Relaxed structures: Ia-3 Mg3P2(110) on Pm-3m BaSnO3(110)

1 cell of Mg3P2(110) on 4 of BaSnO3(110), with [1-1-1] along [1-12]; the film is strained by −2.6% and −2.6% in the plane and +1.7% along its normal. The learned potential PET-MAD placed the film on the substrate, for up to three pairs of terminations. DFT then relaxed up to 6 Å on each side of the interface, with the rest of the substrate held and the rest of the film rigid, and the same atoms of each slab alone.

The interface (28 Ba, 60 Mg, 84 O, 40 P and 28 Sn atoms), relaxed in r2SCAN+rVV10:
240
Lattice="8.2465 5.8312 0 -8.2465 5.8312 0 0 0 53.76" pbc="T T F"
O -6.184 4.471 6.515
O -2.061 4.471 6.515
O 2.063 4.471 6.515
O 6.186 4.47 6.515
Ba -4.122 5.684 7.524
Ba 0.001 5.684 7.524
Ba 4.124 5.684 7.524
Ba 0.001 11.515 7.524
O 0.001 2.621 7.667
O -4.122 8.452 7.667
O 0.001 8.452 7.667
O 4.124 8.452 7.667
Sn -2.06 2.974 7.764
Sn 2.063 2.974 7.764
Sn -2.06 8.805 7.764
Sn 2.063 8.805 7.764
O -6.185 7.136 8.963
O -2.061 7.136 8.963
O 2.062 7.136 8.963
O 6.185 7.136 8.963
O -2.065 4.23 9.335
O 2.058 4.23 9.335
O -2.065 10.061 9.335
O 2.058 10.061 9.335
O -0.001 0.017 10.594
Ba -0.002 2.889 10.645
Sn -6.185 5.826 10.598
O -4.124 5.848 10.594
Sn -2.062 5.826 10.598
O -0.001 5.848 10.594
Sn 2.061 5.826 10.598
O 4.123 5.848 10.594
Sn 6.184 5.826 10.598
Ba -4.126 8.72 10.645
Ba -0.003 8.72 10.645
Ba 4.121 8.72 10.645
O -2.062 1.458 12.067
O 2.062 1.458 12.067
O -6.185 4.373 12.067
O -2.062 4.373 12.067
O 2.062 4.373 12.067
O 6.185 4.373 12.067
O -2.062 7.289 12.067
O 2.062 7.289 12.067
Ba 0 0 13.525
O -4.123 2.916 13.525
Sn -2.062 2.916 13.525
O 0 2.916 13.525
Sn 2.062 2.916 13.525
O 4.123 2.916 13.525
Ba -4.123 5.831 13.525
Ba 0 5.831 13.525
Ba 4.123 5.831 13.525
Sn -2.062 8.747 13.525
O 0 8.747 13.525
Sn 2.062 8.747 13.525
O -2.062 1.458 14.983
O 2.062 1.458 14.983
O -6.185 4.373 14.983
O -2.062 4.373 14.983
O 2.062 4.373 14.983
O 6.185 4.373 14.983
O -2.062 7.289 14.983
O 2.062 7.289 14.983
O 0 0 16.441
Ba -4.123 2.916 16.441
Ba 0 2.916 16.441
Ba 4.123 2.916 16.441
Sn -6.185 5.831 16.441
O -4.123 5.831 16.441
Sn -2.062 5.831 16.441
O 0 5.831 16.441
Sn 2.062 5.831 16.441
O 4.123 5.831 16.441
Sn 6.185 5.831 16.441
Ba 0 8.747 16.441
O -2.062 1.458 17.899
O 2.062 1.458 17.899
O -6.185 4.373 17.899
O -2.062 4.373 17.899
O 2.062 4.373 17.899
O 6.185 4.373 17.899
O -2.062 7.289 17.899
O 2.062 7.289 17.899
Ba 0 0 19.356
O -4.123 2.916 19.356
Sn -2.062 2.916 19.356
O 0 2.916 19.356
Sn 2.062 2.916 19.356
O 4.123 2.916 19.356
Ba -4.123 5.831 19.356
Ba 0 5.831 19.356
Ba 4.123 5.831 19.356
Sn -2.062 8.747 19.356
O 0 8.747 19.356
Sn 2.062 8.747 19.356
O -2.062 1.458 20.814
O 2.062 1.458 20.814
O -6.185 4.373 20.814
O -2.062 4.373 20.814
O 2.062 4.373 20.814
O 6.185 4.373 20.814
O -2.062 7.289 20.814
O 2.062 7.289 20.814
Ba -0.021 2.936 22.233
O 4.123 5.862 22.238
Ba -4.073 8.735 22.249
Ba -0.006 8.713 22.246
O -0.005 11.651 22.233
Ba -4.132 2.923 22.338
Sn -6.171 5.808 22.262
O -4.123 5.829 22.28
Sn -2.058 5.818 22.304
O 0 5.826 22.284
Sn 6.163 5.827 22.253
Sn 2.06 5.851 22.258
O 2.104 4.355 23.641
O -2.105 10.171 23.684
O 1.95 1.403 23.751
O -2.066 1.463 23.78
O -2.005 4.333 23.755
O -6.131 4.395 23.787
O -2.114 7.197 23.81
O 2.089 7.277 23.752
O -0.039 8.671 24.847
Ba -0.1 11.588 24.918
Sn 2.112 2.92 25.045
Ba 4.087 5.889 25.108
Ba 0.063 5.867 25.248
O -4.124 8.57 25.151
Sn -2.009 2.948 25.292
O -4.128 2.996 25.325
O 0.077 3.038 25.339
Ba -4.077 5.817 25.271
Sn -2.031 8.736 25.264
Sn 1.971 8.784 25.303
O 5.686 4.455 26.516
O 2.22 4.176 26.576
O -2.337 4.384 26.72
O 1.198 10.208 26.674
Mg 4.03 3.325 27.276
P 2.405 7.308 27.353
P -1.512 1.551 27.528
Mg 0.665 3.132 27.48
P -1.734 7.536 27.511
Mg -3.83 3.026 27.568
P -5.688 7.168 27.84
Mg -7.642 5.825 27.863
Mg 0.498 8.748 27.909
Mg 6.039 5.173 28.292
Mg -1.87 5.245 28.451
Mg 2.228 5.932 29.468
P 0.258 4.313 29.671
P 4.218 4.327 29.683
Mg -5.721 5.421 29.828
P 0 10.271 29.846
P -3.66 4.122 29.922
Mg -2.144 8.501 29.867
Mg -1.588 2.619 29.999
Mg 2.285 2.755 30.02
Mg 4.472 5.489 31.846
P -1.575 7.16 31.818
Mg 0.481 8.602 31.833
Mg 0.094 0.098 31.887
P -5.845 6.948 31.92
P 2.314 6.912 31.886
Mg 0.193 5.416 31.993
Mg -3.55 5.785 31.997
Mg 4.119 8.594 32.046
P -1.952 1.418 32.171
Mg 2.404 2.802 33.822
Mg -1.906 8.5 33.871
P 0.118 10.105 33.872
Mg -1.642 3.085 34.056
P -3.836 4.309 34.095
P 4.411 4.309 34.092
Mg -6.029 5.536 34.134
P 0.457 4.347 34.315
Mg 2.482 5.948 34.315
Mg 6.415 5.817 34.367
P -5.726 7.218 36.026
Mg -3.57 5.828 36.139
Mg 4.209 8.572 36.11
Mg 0.356 8.979 36.112
P -1.774 1.636 36.247
P -1.776 7.528 36.243
Mg 0.023 5.83 36.349
Mg 0.489 2.738 36.385
Mg 4.335 3.143 36.376
P 2.176 7.224 36.463
Mg 6.525 5.811 38.125
P -4.004 4.35 38.176
Mg -6.03 5.951 38.175
Mg -1.908 3.08 38.438
P 0.287 4.312 38.397
Mg 2.483 5.539 38.354
P 0.286 10.139 38.397
P 4.577 4.268 38.617
Mg -1.646 8.496 38.616
Mg 2.296 8.637 38.668
P -1.6 1.396 40.33
Mg 0.555 2.791 40.443
Mg -3.76 5.476 40.414
Mg 0.088 5.882 40.412
P -5.895 6.923 40.548
P 2.353 6.984 40.548
Mg 4.614 5.876 40.685
Mg -4.103 8.623 40.655
Mg 0.221 11.304 40.68
P -1.945 7.233 40.769
Mg 2.404 8.633 42.428
Mg -1.906 2.669 42.476
P 0.12 4.265 42.486
Mg -1.62 8.933 42.647
P -3.827 4.307 42.689
P 4.41 4.291 42.687
Mg 2.221 5.533 42.708
Mg -5.769 5.935 42.91
P 0.469 10.188 42.907
Mg -1.835 5.833 42.96
P 2.54 7.223 44.591
Mg 0.363 3.073 44.702
Mg 4.657 5.799 44.739
Mg -4.055 8.578 44.72
P -1.754 1.614 44.803
P -1.765 7.505 44.882
Mg -3.862 3.142 44.999
P -6.027 7.119 45.141
Mg 0.532 8.602 45.052
Mg 0.028 11.567 45.056
Mg -1.809 5.624 46.483
Mg 2.117 5.822 46.56
P 4.173 4.398 46.831
Mg -5.716 5.149 46.796
Mg -1.865 9.28 46.832
P 0.258 4.266 47.021
Mg -1.698 2.696 47.077
Mg 2.271 2.87 47.07
P 0.332 10.086 47.077
P -3.6 4.174 47.282

The strained slab of Ia-3 Mg3P2(110) alone (60 Mg and 40 P atoms), relaxed in r2SCAN+rVV10:
100
Lattice="8.2465 5.8312 0 -8.2465 5.8312 0 0 0 33.6" pbc="T T F"
P 2.539 7.105 6.791
P -1.729 7.413 7.033
P -1.826 1.82 7.064
Mg 0.298 3.125 7.141
Mg 4.65 5.934 7.21
Mg -3.979 8.178 7.215
P -6.183 7.189 7.274
Mg 0.515 8.256 7.373
Mg -4.088 2.978 7.476
Mg -0.096 0.174 7.595
Mg -1.739 5.837 8.932
P 4.237 4.263 9.017
Mg 2.218 5.962 9.021
Mg -5.751 5.576 9.22
Mg -1.857 8.842 9.216
P 0.262 4.334 9.315
P 0.358 10.066 9.256
Mg -1.667 2.671 9.52
Mg 2.218 2.776 9.534
P -3.675 4.29 9.538
P -1.611 7.239 11.221
Mg 4.481 5.418 11.284
Mg -8.163 5.844 11.298
P 2.351 6.881 11.434
P -5.91 6.979 11.44
Mg 0.551 8.583 11.36
Mg 0.182 5.481 11.588
Mg -3.63 5.889 11.593
Mg 4.119 8.602 11.557
P 6.289 7.202 11.652
Mg 2.398 2.788 13.319
Mg -1.912 8.486 13.368
P 0.112 10.091 13.369
Mg -1.648 3.071 13.553
P -3.842 4.295 13.592
P 4.405 4.295 13.59
Mg -6.035 5.522 13.631
P 0.451 4.333 13.813
Mg 2.476 5.934 13.812
Mg 6.409 5.803 13.865
P -5.732 7.205 15.523
Mg -3.576 5.814 15.636
Mg 4.203 8.558 15.607
Mg 0.35 8.965 15.609
P -1.78 1.622 15.745
P -1.782 7.514 15.74
Mg 0.017 5.817 15.846
Mg 0.483 2.724 15.882
Mg 4.329 3.129 15.873
P 2.17 7.21 15.96
Mg 6.519 5.797 17.623
P -4.01 4.336 17.673
Mg -6.036 5.937 17.672
Mg -1.914 3.066 17.936
P 0.28 4.298 17.894
Mg 2.477 5.525 17.851
P 0.28 10.125 17.895
P 4.571 4.254 18.115
Mg -1.652 8.483 18.113
Mg 2.289 8.623 18.166
P -1.606 1.382 19.827
Mg 0.549 2.777 19.94
Mg -3.766 5.463 19.911
Mg 0.082 5.868 19.909
P -5.901 6.909 20.045
P 2.347 6.97 20.045
Mg 4.608 5.862 20.182
Mg -4.109 8.609 20.152
Mg 0.215 11.29 20.177
P -1.952 7.219 20.266
Mg 2.398 8.619 21.925
Mg -1.912 2.655 21.974
P 0.113 4.252 21.984
Mg -1.626 8.919 22.145
P -3.833 4.293 22.186
P 4.403 4.277 22.185
Mg 2.215 5.519 22.206
Mg -5.775 5.921 22.407
P 0.463 10.174 22.404
Mg -1.841 5.82 22.457
P 2.534 7.21 24.088
Mg 0.357 3.059 24.199
Mg 4.651 5.785 24.237
Mg -4.061 8.564 24.217
P -1.76 1.6 24.3
P -1.771 7.491 24.379
Mg -3.868 3.128 24.496
Mg 0.526 8.588 24.549
P -6.033 7.105 24.638
Mg 0.022 11.553 24.553
Mg -1.815 5.61 25.98
Mg 2.111 5.808 26.058
P 4.167 4.384 26.329
Mg -5.722 5.135 26.293
Mg -1.871 9.266 26.329
P 0.251 4.252 26.519
Mg -1.704 2.682 26.574
Mg 2.265 2.856 26.568
P 0.326 10.072 26.575
P -3.606 4.16 26.779

The interface (28 Ba, 60 Mg, 84 O, 40 P and 28 Sn atoms), relaxed in r2SCAN+rVV10:
240
Lattice="8.2465 5.8312 0 -8.2465 5.8312 0 0 0 56" pbc="T T F"
O -6.184 4.471 7.324
O -2.061 4.471 7.324
O 2.063 4.471 7.324
O 6.186 4.47 7.324
Ba -4.122 5.684 8.332
Ba 0.001 5.684 8.332
Ba 4.124 5.684 8.332
Ba 0.001 11.515 8.332
O 0.001 2.621 8.476
O -4.122 8.452 8.476
O 0.001 8.452 8.476
O 4.124 8.452 8.476
Sn -2.06 2.974 8.573
Sn 2.063 2.974 8.573
Sn -2.06 8.805 8.573
Sn 2.063 8.805 8.573
O -6.185 7.136 9.772
O -2.061 7.136 9.772
O 2.062 7.136 9.772
O 6.185 7.136 9.772
O -2.065 4.23 10.144
O 2.058 4.23 10.144
O -2.065 10.061 10.144
O 2.058 10.061 10.144
O -0.001 0.017 11.403
Sn -6.185 5.826 11.407
O -4.124 5.848 11.403
Sn -2.062 5.826 11.407
O -0.001 5.848 11.403
Sn 2.061 5.826 11.407
O 4.123 5.848 11.403
Sn 6.184 5.826 11.407
Ba -0.002 2.889 11.454
Ba -4.126 8.72 11.454
Ba -0.003 8.72 11.454
Ba 4.121 8.72 11.454
O -2.062 1.458 12.876
O 2.062 1.458 12.876
O -6.185 4.373 12.876
O -2.062 4.373 12.876
O 2.062 4.373 12.876
O 6.185 4.373 12.876
O -2.062 7.289 12.876
O 2.062 7.289 12.876
Ba 0 0 14.334
O -4.123 2.916 14.334
Sn -2.062 2.916 14.334
O 0 2.916 14.334
Sn 2.062 2.916 14.334
O 4.123 2.916 14.334
Ba -4.123 5.831 14.334
Ba 0 5.831 14.334
Ba 4.123 5.831 14.334
Sn -2.062 8.747 14.334
O 0 8.747 14.334
Sn 2.062 8.747 14.334
O -2.062 1.458 15.792
O 2.062 1.458 15.792
O -6.185 4.373 15.792
O -2.062 4.373 15.792
O 2.062 4.373 15.792
O 6.185 4.373 15.792
O -2.062 7.289 15.792
O 2.062 7.289 15.792
O 0 0 17.25
Ba -4.123 2.916 17.25
Ba 0 2.916 17.25
Ba 4.123 2.916 17.25
Sn -6.185 5.831 17.25
O -4.123 5.831 17.25
Sn -2.062 5.831 17.25
O 0 5.831 17.25
Sn 2.062 5.831 17.25
O 4.123 5.831 17.25
Sn 6.185 5.831 17.25
Ba 0 8.747 17.25
O -2.062 1.458 18.707
O 2.062 1.458 18.707
O -6.185 4.373 18.707
O -2.062 4.373 18.707
O 2.062 4.373 18.707
O 6.185 4.373 18.707
O -2.062 7.289 18.707
O 2.062 7.289 18.707
Ba 0 0 20.165
O -4.123 2.916 20.165
Sn -2.062 2.916 20.165
O 0 2.916 20.165
Sn 2.062 2.916 20.165
O 4.123 2.916 20.165
Ba -4.123 5.831 20.165
Ba 0 5.831 20.165
Ba 4.123 5.831 20.165
Sn -2.062 8.747 20.165
O 0 8.747 20.165
Sn 2.062 8.747 20.165
O -2.062 1.458 21.623
O 2.062 1.458 21.623
O -6.185 4.373 21.623
O -2.062 4.373 21.623
O 2.062 4.373 21.623
O 6.185 4.373 21.623
O -2.062 7.289 21.623
O 2.062 7.289 21.623
Ba -0.004 2.906 23.02
Ba -4.096 8.749 23.049
Ba 4.121 8.712 23.042
O 0.002 0.021 23.076
Sn -6.187 5.818 23.062
O -4.121 5.836 23.069
Sn -2.053 5.834 23.086
O 0 5.843 23.068
Sn 2.063 5.821 23.08
O 4.116 5.842 23.066
Sn 6.175 5.804 23.092
Ba -0.023 8.724 23.075
O 2.035 4.306 24.438
O -2.03 10.102 24.441
O -2.079 4.321 24.47
O 2.07 10.173 24.509
O -6.16 7.113 24.676
O -2.041 7.127 24.734
O 2.05 7.135 24.707
O 6.146 7.113 24.7
O -0.023 2.78 25.748
O -4.107 8.697 25.734
O 4.12 8.646 25.824
O 0.004 8.681 25.823
Sn -2.066 2.92 25.901
Sn 2.074 2.893 25.874
Ba -4.109 5.702 25.936
Sn 2.047 8.756 25.942
Sn -2.067 8.773 26.034
Ba -0.031 11.548 25.985
Ba 0.05 5.671 26.079
Ba 4.076 5.681 26.161
O 6.201 4.487 27.285
O 2.018 4.151 27.367
O -2.031 4.159 27.504
O 2.128 9.838 27.626
P -4.206 7.106 28.708
Mg -1.906 2.713 28.926
Mg 2.049 2.962 28.909
P -0.017 7.059 28.925
P 0.086 1.153 28.951
Mg -2.158 5.663 28.992
Mg 2.176 8.3 29.002
Mg 6.341 5.244 29.084
Mg -6.106 5.439 29.105
P 4.341 6.998 29.129
P -1.815 4.1 31.001
Mg 0.327 5.532 30.981
Mg -3.979 8.153 31.011
Mg -0.177 8.578 30.974
P 2.1 9.726 31.137
P 2.127 3.823 31.246
Mg 3.929 5.529 31.216
Mg 0.027 2.305 31.293
Mg -3.884 2.752 31.276
P -2.185 9.962 31.356
Mg -6.07 5.523 33.036
Mg -2.126 5.38 33.116
P -0.11 6.976 33.077
Mg 6.371 5.802 33.26
P -4.057 7.018 33.318
P 4.171 7.024 33.309
Mg 1.975 8.258 33.343
P 0.23 1.231 33.554
Mg 2.271 2.826 33.57
Mg -2.05 8.534 33.571
Mg 3.977 5.454 35.335
Mg 0.129 5.859 35.338
P 2.289 9.94 35.254
Mg -3.803 2.714 35.366
P -2.006 4.413 35.471
P -2.005 10.183 35.471
Mg -0.214 2.713 35.579
Mg -4.137 5.863 35.604
Mg 0.256 11.291 35.608
P 1.943 4.103 35.693
P 4.007 7.062 37.401
Mg -1.954 8.534 37.351
Mg 1.983 8.667 37.4
P 0.052 1.196 37.624
Mg 2.247 2.42 37.585
P 0.053 7.027 37.622
Mg 6.106 5.8 37.663
Mg -1.876 5.388 37.844
P -3.901 6.989 37.845
Mg 2.057 5.519 37.897
Mg -0.149 2.764 39.639
Mg 4.244 8.188 39.641
P -1.838 9.949 39.555
Mg 0.318 11.339 39.668
P 2.114 3.869 39.777
P 2.113 9.639 39.772
Mg -4.335 5.505 39.878
Mg -0.023 8.193 39.906
Mg -3.869 8.598 39.914
P -2.182 4.112 39.992
P -0.115 1.155 41.705
Mg 6.105 5.385 41.705
Mg 2.167 5.525 41.655
Mg -1.875 5.797 41.883
P -4.072 7.024 41.926
P 4.175 7.028 41.927
Mg 1.981 2.425 41.967
P 0.219 7.068 42.147
Mg 2.242 8.671 42.145
Mg -2.063 2.699 42.198
P 2.291 4.129 43.861
Mg -4.272 5.427 43.916
Mg -8.094 5.83 43.918
Mg -3.788 8.549 43.95
P -1.996 4.342 44.066
P 6.231 4.434 44.071
Mg -0.21 8.576 44.144
Mg 0.248 5.487 44.208
Mg 4.104 5.903 44.225
P 1.949 9.919 44.282
Mg -1.882 2.71 45.965
Mg 2.012 2.81 45.978
P -4.231 7.023 45.962
P 0.077 1.157 46.182
P -0.029 7.102 46.242
Mg -2.151 5.752 46.283
Mg 2.191 8.317 46.288
Mg 6.361 5.373 46.48
P 4.346 7.067 46.482
Mg -6.17 5.49 46.571
Mg 0.44 5.327 47.893
Mg -3.817 8.35 48.015
Mg -0.173 8.925 48.123
P -1.721 4.136 48.221
Mg 0.045 2.387 48.346
Mg -3.933 3.171 48.287
Mg 3.942 5.403 48.301
P 2.169 3.675 48.422
P 2.068 9.758 48.466
P -2.205 10.053 48.696

The strained slab of Ia-3 Mg3P2(110) alone (60 Mg and 40 P atoms), relaxed in r2SCAN+rVV10:
100
Lattice="8.2465 5.8312 0 -8.2465 5.8312 0 0 0 33.6" pbc="T T F"
P -4.292 7.107 6.783
Mg -1.928 2.552 7.011
Mg 2.036 2.751 7.004
P 0.02 6.998 7.002
P 0.088 1.155 7.055
Mg -2.187 6.1 7.283
P 4.413 6.858 7.256
Mg 2.211 7.841 7.254
Mg 6.463 5.432 7.517
Mg -6.083 5.654 7.596
P -1.872 4.141 8.933
Mg 0.329 5.519 9.025
Mg -0.194 8.49 9.03
Mg -4.031 8.121 9.085
P 2.109 9.602 9.2
P 2.099 3.801 9.292
Mg -0.02 2.341 9.384
Mg 3.925 5.467 9.358
Mg 4.401 8.511 9.364
P -2.191 9.879 9.512
Mg -6.074 5.445 11.125
Mg -2.137 5.323 11.171
P -0.118 6.901 11.174
Mg 6.368 5.744 11.378
P -4.074 6.961 11.398
P 4.176 6.984 11.41
Mg 1.96 8.18 11.445
P 0.222 1.184 11.614
Mg 2.257 2.78 11.636
Mg -2.044 8.45 11.688
P 2.278 9.884 13.334
Mg 3.966 5.398 13.416
Mg 0.118 5.804 13.418
Mg 4.433 8.489 13.447
P -2.017 4.357 13.552
P -2.015 10.127 13.552
Mg -0.225 2.657 13.659
Mg -4.147 5.807 13.684
Mg 0.245 11.235 13.689
P 1.933 4.047 13.773
Mg -1.965 8.478 15.431
P 3.996 7.006 15.481
Mg 1.972 8.611 15.48
P 0.042 1.14 15.704
Mg 2.236 2.364 15.666
Mg 6.096 5.744 15.744
P 0.042 6.971 15.702
Mg -1.887 5.332 15.925
P -3.912 6.933 15.925
Mg 2.047 5.463 15.977
P -1.848 9.893 17.636
Mg -0.16 2.708 17.719
Mg 4.233 8.133 17.722
Mg 0.308 11.283 17.748
P 2.104 3.813 17.857
P 2.102 9.584 17.852
Mg -4.346 5.45 17.959
Mg -0.033 8.137 17.986
Mg -3.88 8.542 17.994
P -2.192 4.056 18.073
Mg 2.156 5.469 19.735
P -0.126 1.099 19.785
Mg 6.094 5.329 19.785
Mg 1.97 2.369 20.048
Mg -1.886 5.742 19.963
P -4.082 6.968 20.006
P 4.164 6.972 20.007
P 0.208 7.012 20.227
Mg 2.232 8.615 20.225
Mg -2.073 2.643 20.278
P 2.281 4.073 21.941
Mg -4.283 5.371 21.996
Mg -8.105 5.774 21.998
Mg -3.799 8.493 22.031
P -2.007 4.286 22.146
Mg -0.221 8.52 22.225
P -2.027 10.209 22.151
Mg 0.238 5.431 22.288
Mg 4.093 5.848 22.306
P 1.939 9.863 22.362
Mg -1.893 2.655 24.045
P -4.242 6.967 24.042
Mg 2.002 2.754 24.058
P 0.066 1.101 24.262
P -0.04 7.046 24.322
Mg -2.162 5.696 24.364
Mg 2.181 8.261 24.368
Mg 6.351 5.317 24.561
P 4.335 7.011 24.562
Mg -6.18 5.434 24.652
Mg 0.429 5.271 25.974
Mg -3.828 8.294 26.095
Mg -0.184 8.869 26.203
P -1.731 4.081 26.301
Mg 0.034 2.331 26.426
Mg -3.944 3.115 26.367
Mg 3.931 5.347 26.382
P 2.158 3.619 26.502
P 2.058 9.702 26.546
P -2.216 9.997 26.776
